Relaxed surfaces of Sr2SbPO6 (Cmc21)

Miller indices refer to the conventional cell with roughly a = 9.2 Å, b = 11.9 Å, c = 5.7 Å. A slab's termination, or an adsorbate's site, needn't be the most stable one. Unless it was free, the lattice is the bulk crystal's, which may come from another functional.

A (010) slab (24 O, 4 P, 4 Sb and 8 Sr atoms), relaxed in r2SCAN with the first 16 atoms held:
40
Lattice="5.5024 0 0 0 9.2985 0 0 0 27.6383" pbc="T T F"
Sb 1.368 0 11.615
O 0.388 4.649 11.55
Sr 4.136 2.796 12.166
Sr 4.136 6.502 12.166
O 2.642 4.649 12.768
P 1.117 4.649 12.925
O 0.663 3.37 13.668
O 0.663 5.929 13.668
O 3.414 1.279 13.97
O 3.414 8.019 13.97
P 3.868 0 14.713
O 5.393 0 14.87
Sr 1.385 1.853 15.472
Sr 1.385 7.446 15.472
Sb 4.119 4.649 16.023
O 3.139 0 16.088
O 3.355 3.352 7.951
O 3.355 5.947 7.951
P 3.845 4.649 8.596
O 5.387 4.649 8.704
Sr 1.416 2.909 9.301
Sr 1.416 6.389 9.301
Sb 4.105 0 9.746
O 3.188 4.649 10.05
O 5.493 1.262 10.63
O 5.493 8.036 10.63
O 2.733 1.257 10.703
O 2.733 8.041 10.703
O 5.485 3.392 16.936
O 5.485 5.906 16.936
O 2.741 3.387 17.009
O 2.741 5.912 17.009
O 0.437 0 17.588
Sb 1.354 4.649 17.892
Sr 4.167 1.74 18.337
Sr 4.167 7.559 18.337
O 2.636 0 18.934
P 1.094 0 19.043
O 0.604 1.298 19.688
O 0.604 8.001 19.688
